Relaxed structures: Pm-3m FeNi3(110) on P-3m1 PdTe2(0001)

4 cells of FeNi3(110) on 5 of PdTe2(0001), with [001] along [1-100]; the film is strained by +2.3% and +0.2% in the plane and −1.4% along its normal. The learned potential PET-MAD placed the film on the substrate, for up to three pairs of terminations. DFT then relaxed up to 6 Å on each side of the interface, with the rest of the substrate held and the rest of the film rigid, and the same atoms of each slab alone.

The interface (20 Fe, 60 Ni, 15 Pd and 30 Te atoms), relaxed in r2SCAN+rVV10:
125
Lattice="0 7.0247 0 -10.1392 -3.5123 0 0 0 40.32" pbc="T T F"
Te -8.113 -2.342 7.288
Te -6.085 1.171 7.288
Te -2.03 1.171 7.288
Te -4.058 4.683 7.288
Te -0.002 4.683 7.288
Pd -8.113 -0.001 8.657
Pd -4.057 -0.001 8.657
Pd -0.002 -0.001 8.657
Pd -6.085 3.511 8.657
Pd -2.03 3.511 8.657
Te -6.087 -1.171 10
Te -8.115 2.341 10
Te -4.059 2.341 10
Te -0.003 2.341 10
Te -2.031 5.853 10
Te -8.111 -2.342 12.462
Te -6.084 1.171 12.462
Te -2.028 1.171 12.462
Te -4.056 4.683 12.462
Te 0 4.683 12.462
Pd -8.111 0 13.829
Pd -4.056 0 13.829
Pd 0 0 13.829
Pd -6.084 3.512 13.829
Pd -2.028 3.512 13.829
Te -6.084 -1.171 15.197
Te -8.111 2.342 15.197
Te -4.056 2.342 15.197
Te 0 2.342 15.197
Te -2.028 5.854 15.197
Te -2.03 1.139 17.447
Te -10.106 1.078 17.486
Te -4.091 4.583 17.484
Te -8.084 -2.365 17.6
Te -6.109 1.14 17.602
Pd -4.05 -0.047 18.802
Pd -2.027 3.44 18.833
Pd -10.138 3.469 18.805
Pd -8.101 -0.027 19.006
Pd -6.095 3.482 18.999
Te -2.022 5.918 20.141
Te -5.902 -1.117 20.489
Te -8.275 2.4 20.489
Te -4.006 2.408 20.455
Te -0.044 2.408 20.459
Ni -9.62 -2.969 22.028
Ni -4.551 0.544 22.029
Fe -2.015 4.086 21.994
Fe -7.105 0.597 22.072
Fe -2.015 0.556 22.135
Ni -9.586 0.653 22.094
Fe -7.064 4.107 22.076
Ni -4.581 4.168 22.094
Ni -3.298 2.353 23.215
Ni -0.732 2.353 23.216
Ni -8.363 -1.18 23.254
Ni -5.832 -1.153 23.285
Ni -5.806 2.333 23.255
Ni -8.337 2.359 23.285
Ni -3.262 5.848 23.26
Ni -0.767 5.848 23.259
Fe -9.627 -2.926 24.474
Fe -9.615 0.588 24.501
Ni -7.092 0.589 24.493
Fe -4.541 0.587 24.474
Ni -2.015 0.607 24.501
Ni -7.077 4.101 24.493
Fe -4.554 4.101 24.501
Ni -2.014 4.077 24.461
Ni -8.348 -1.174 25.723
Ni -5.818 -1.162 25.729
Ni -5.82 2.338 25.723
Ni -3.282 2.346 25.713
Ni -0.746 2.345 25.713
Ni -8.35 2.35 25.729
Ni -3.274 5.853 25.719
Ni -0.755 5.853 25.719
Ni -9.621 -2.925 26.949
Ni -4.547 0.587 26.949
Fe -2.014 4.097 26.942
Ni -9.62 0.587 26.953
Fe -7.086 0.588 26.953
Fe -2.015 0.587 26.953
Fe -7.082 4.1 26.953
Ni -4.548 4.1 26.953
Ni -8.351 -1.169 28.184
Ni -5.816 -1.169 28.184
Ni -8.351 2.343 28.184
Ni -5.816 2.343 28.184
Ni -3.282 2.343 28.184
Ni -0.747 2.343 28.184
Ni -3.282 5.855 28.184
Ni -0.747 5.855 28.184
Fe -9.619 -2.926 29.406
Fe -9.619 0.587 29.406
Ni -7.084 0.587 29.406
Fe -4.549 0.587 29.406
Ni -2.014 0.587 29.406
Ni -7.084 4.099 29.406
Fe -4.549 4.099 29.406
Ni -2.014 4.099 29.406
Ni -8.351 -1.169 30.628
Ni -5.816 -1.169 30.628
Ni -8.351 2.343 30.628
Ni -5.816 2.343 30.628
Ni -3.282 2.343 30.628
Ni -0.747 2.343 30.628
Ni -3.282 5.855 30.628
Ni -0.747 5.855 30.628
Ni -9.619 -2.926 31.85
Ni -9.619 0.587 31.85
Fe -7.084 0.587 31.85
Ni -4.549 0.587 31.85
Fe -2.014 0.587 31.85
Fe -7.084 4.099 31.85
Ni -4.549 4.099 31.85
Fe -2.014 4.099 31.85
Ni -8.351 -1.169 33.072
Ni -5.816 -1.169 33.072
Ni -8.351 2.343 33.072
Ni -5.816 2.343 33.072
Ni -3.282 2.343 33.072
Ni -0.747 2.343 33.072
Ni -3.282 5.855 33.072
Ni -0.747 5.855 33.072

The strained slab of Pm-3m FeNi3(110) alone (20 Fe and 60 Ni atoms), relaxed in r2SCAN+rVV10:
80
Lattice="0 7.0247 0 -10.1392 -3.5123 0 0 0 24" pbc="T T F"
Ni -9.62 -2.924 6.582
Ni -9.62 0.588 6.582
Fe -7.085 0.588 6.554
Ni -4.55 0.588 6.582
Fe -2.015 0.588 6.554
Fe -7.085 4.101 6.554
Ni -4.55 4.101 6.582
Fe -2.015 4.101 6.554
Ni -8.343 -1.168 7.642
Ni -5.827 -1.168 7.642
Ni -8.343 2.345 7.642
Ni -5.827 2.344 7.642
Ni -3.274 2.345 7.642
Ni -0.757 2.344 7.642
Ni -3.274 5.857 7.642
Ni -0.757 5.857 7.642
Fe -9.62 -2.924 8.924
Fe -9.62 0.588 8.924
Ni -7.085 0.588 8.912
Fe -4.55 0.588 8.924
Ni -2.015 0.588 8.912
Ni -7.085 4.101 8.912
Fe -4.55 4.101 8.924
Ni -2.015 4.101 8.912
Ni -8.347 -1.168 10.149
Ni -5.822 -1.168 10.149
Ni -8.347 2.345 10.149
Ni -5.822 2.344 10.149
Ni -3.277 2.345 10.149
Ni -0.752 2.344 10.149
Ni -3.277 5.857 10.149
Ni -0.752 5.856 10.149
Ni -9.619 -2.924 11.377
Ni -9.619 0.588 11.377
Fe -7.084 0.588 11.378
Ni -4.55 0.588 11.377
Fe -2.015 0.588 11.378
Fe -7.084 4.101 11.378
Ni -4.55 4.1 11.377
Fe -2.015 4.101 11.378
Ni -8.351 -1.168 12.611
Ni -5.817 -1.168 12.611
Ni -8.351 2.344 12.611
Ni -5.817 2.344 12.611
Ni -3.282 2.344 12.611
Ni -0.747 2.344 12.611
Ni -3.282 5.856 12.611
Ni -0.747 5.856 12.611
Fe -9.619 -2.924 13.833
Fe -9.619 0.588 13.833
Ni -7.084 0.588 13.833
Fe -4.549 0.588 13.833
Ni -2.014 0.588 13.833
Ni -7.084 4.1 13.833
Fe -4.549 4.1 13.833
Ni -2.014 4.1 13.833
Ni -8.351 -1.168 15.055
Ni -5.817 -1.168 15.055
Ni -8.351 2.344 15.055
Ni -5.817 2.344 15.055
Ni -3.282 2.344 15.055
Ni -0.747 2.344 15.055
Ni -3.282 5.856 15.055
Ni -0.747 5.856 15.055
Ni -9.619 -2.924 16.277
Ni -9.619 0.588 16.277
Fe -7.084 0.588 16.277
Ni -4.549 0.588 16.277
Fe -2.014 0.588 16.277
Fe -7.084 4.1 16.277
Ni -4.549 4.1 16.277
Fe -2.014 4.1 16.277
Ni -8.351 -1.168 17.499
Ni -5.817 -1.168 17.499
Ni -8.351 2.344 17.499
Ni -5.817 2.344 17.499
Ni -3.282 2.344 17.499
Ni -0.747 2.344 17.499
Ni -3.282 5.856 17.499
Ni -0.747 5.856 17.499

The interface (20 Fe, 60 Ni, 15 Pd and 30 Te atoms), relaxed in r2SCAN+rVV10:
125
Lattice="0 7.0247 0 -10.1392 -3.5123 0 0 0 40.32" pbc="T T F"
Te -8.113 -2.342 7.313
Te -6.085 1.171 7.313
Te -2.03 1.171 7.313
Te -4.058 4.683 7.313
Te -0.002 4.683 7.313
Pd -8.113 -0.001 8.682
Pd -4.057 -0.001 8.682
Pd -0.002 -0.001 8.682
Pd -6.085 3.511 8.682
Pd -2.03 3.511 8.682
Te -6.087 -1.171 10.025
Te -8.115 2.341 10.025
Te -4.059 2.341 10.025
Te -0.003 2.341 10.025
Te -2.031 5.853 10.025
Te -8.111 -2.342 12.487
Te -6.084 1.171 12.487
Te -2.028 1.171 12.487
Te -4.056 4.683 12.487
Te 0 4.683 12.487
Pd -8.111 0 13.854
Pd -4.056 0 13.854
Pd 0 0 13.854
Pd -6.084 3.512 13.854
Pd -2.028 3.512 13.854
Te -6.084 -1.171 15.222
Te -8.111 2.342 15.222
Te -4.056 2.342 15.222
Te 0 2.342 15.222
Te -2.028 5.854 15.222
Te -2.006 1.103 17.513
Te -4.079 4.612 17.515
Te -8.109 -2.353 17.641
Te -10.118 1.106 17.584
Te -6.103 1.098 17.587
Pd -4.036 -0.064 18.861
Pd -10.121 3.453 18.937
Pd -6.095 3.453 18.938
Pd -2.04 3.452 18.859
Pd -8.11 -0.01 19.061
Te -4.035 2.418 20.362
Te -2.035 5.931 20.363
Te -5.946 -1.133 20.497
Te -8.102 2.395 20.536
Te -0.122 2.382 20.497
Ni -4.285 0.517 21.947
Ni -1.783 4.029 21.946
Ni -9.361 -2.939 22.022
Ni -9.329 0.607 22.032
Ni -6.879 0.608 22.032
Ni -6.847 4.089 22.024
Ni -1.756 0.66 22.071
Ni -4.313 4.173 22.07
Ni -8.105 -1.185 23.243
Fe -5.585 -1.153 23.247
Fe -5.551 2.326 23.175
Ni -3.073 2.345 23.22
Fe -0.483 2.359 23.247
Fe -0.519 5.838 23.176
Ni -2.996 5.857 23.221
Ni -8.104 2.353 23.259
Ni -4.296 0.578 24.428
Ni -1.772 4.09 24.428
Ni -9.384 -2.935 24.453
Ni -9.366 0.595 24.46
Ni -6.843 0.595 24.46
Ni -1.767 0.596 24.47
Ni -6.825 4.091 24.453
Ni -4.303 4.108 24.47
Fe -8.104 -1.176 25.66
Ni -5.571 -1.163 25.686
Ni -5.563 2.34 25.67
Fe -3.035 2.344 25.659
Ni -0.498 2.349 25.686
Fe -8.104 2.351 25.681
Fe -3.034 5.855 25.659
Ni -0.506 5.852 25.671
Ni -9.373 -2.926 26.908
Ni -9.371 0.588 26.907
Ni -6.837 0.588 26.908
Ni -4.299 0.588 26.901
Ni -1.768 0.586 26.911
Ni -6.835 4.099 26.908
Ni -4.302 4.098 26.911
Ni -1.77 4.101 26.901
Ni -8.104 -1.169 28.138
Fe -5.569 -1.169 28.138
Ni -8.104 2.343 28.138
Fe -5.569 2.343 28.138
Ni -3.034 2.343 28.138
Fe -0.5 2.343 28.138
Ni -3.034 5.855 28.138
Fe -0.5 5.855 28.138
Ni -9.371 -2.926 29.36
Ni -9.371 0.587 29.36
Ni -6.837 0.587 29.36
Ni -4.302 0.587 29.36
Ni -1.767 0.587 29.36
Ni -6.837 4.099 29.36
Ni -4.302 4.099 29.36
Ni -1.767 4.099 29.36
Fe -8.104 -1.169 30.582
Ni -5.569 -1.169 30.582
Fe -8.104 2.343 30.582
Ni -5.569 2.343 30.582
Fe -3.034 2.343 30.582
Ni -0.5 2.343 30.582
Fe -3.034 5.855 30.582
Ni -0.5 5.855 30.582
Ni -9.371 -2.926 31.804
Ni -9.371 0.587 31.804
Ni -6.837 0.587 31.804
Ni -4.302 0.587 31.804
Ni -1.767 0.587 31.804
Ni -6.837 4.099 31.804
Ni -4.302 4.099 31.804
Ni -1.767 4.099 31.804
Ni -8.104 -1.169 33.026
Fe -5.569 -1.169 33.026
Ni -8.104 2.343 33.026
Fe -5.569 2.343 33.026
Ni -3.034 2.343 33.026
Fe -0.5 2.343 33.026
Ni -3.034 5.855 33.026
Fe -0.5 5.855 33.026

The strained slab of Pm-3m FeNi3(110) alone (20 Fe and 60 Ni atoms), relaxed in r2SCAN+rVV10:
80
Lattice="0 7.0247 0 -10.1392 -3.5123 0 0 0 24" pbc="T T F"
Ni -9.383 -2.923 6.56
Ni -9.383 0.589 6.56
Ni -6.825 0.589 6.56
Ni -4.314 0.589 6.56
Ni -1.755 0.59 6.56
Ni -6.825 4.102 6.56
Ni -4.314 4.101 6.56
Ni -1.755 4.102 6.56
Fe -5.569 -1.167 7.647
Fe -5.569 2.345 7.647
Fe -0.499 2.345 7.647
Fe -0.499 5.858 7.647
Ni -8.104 -1.167 7.689
Ni -8.104 2.345 7.689
Ni -3.034 2.345 7.689
Ni -3.034 5.858 7.689
Ni -9.371 -2.924 8.932
Ni -9.371 0.589 8.932
Ni -6.836 0.59 8.932
Ni -4.302 0.589 8.932
Ni -1.767 0.59 8.932
Ni -6.836 4.102 8.932
Ni -4.302 4.101 8.932
Ni -1.767 4.102 8.932
Fe -8.104 -1.167 10.145
Fe -8.104 2.345 10.145
Fe -3.034 2.345 10.145
Fe -3.034 5.858 10.145
Ni -5.569 -1.167 10.156
Ni -5.569 2.345 10.156
Ni -0.499 2.345 10.156
Ni -0.499 5.858 10.156
Ni -9.369 -2.923 11.379
Ni -9.369 0.589 11.379
Ni -6.839 0.589 11.379
Ni -4.3 0.589 11.379
Ni -1.769 0.589 11.379
Ni -6.839 4.102 11.379
Ni -4.3 4.102 11.379
Ni -1.769 4.102 11.379
Ni -8.104 -1.167 12.611
Fe -5.569 -1.167 12.611
Ni -8.104 2.345 12.611
Fe -5.569 2.345 12.611
Ni -3.034 2.345 12.611
Fe -0.5 2.345 12.611
Ni -3.034 5.858 12.611
Fe -0.5 5.858 12.611
Ni -9.371 -2.923 13.833
Ni -9.371 0.589 13.833
Ni -6.837 0.589 13.833
Ni -4.302 0.589 13.833
Ni -1.767 0.589 13.833
Ni -6.837 4.102 13.833
Ni -4.302 4.102 13.833
Ni -1.767 4.102 13.833
Fe -8.104 -1.167 15.055
Ni -5.569 -1.167 15.055
Fe -8.104 2.345 15.055
Ni -5.569 2.345 15.055
Fe -3.034 2.345 15.055
Ni -0.5 2.345 15.055
Fe -3.034 5.858 15.055
Ni -0.5 5.858 15.055
Ni -9.371 -2.923 16.277
Ni -9.371 0.589 16.277
Ni -6.837 0.589 16.277
Ni -4.302 0.589 16.277
Ni -1.767 0.589 16.277
Ni -6.837 4.102 16.277
Ni -4.302 4.102 16.277
Ni -1.767 4.102 16.277
Ni -8.104 -1.167 17.499
Fe -5.569 -1.167 17.499
Ni -8.104 2.345 17.499
Fe -5.569 2.345 17.499
Ni -3.034 2.345 17.499
Fe -0.5 2.345 17.499
Ni -3.034 5.858 17.499
Fe -0.5 5.858 17.499
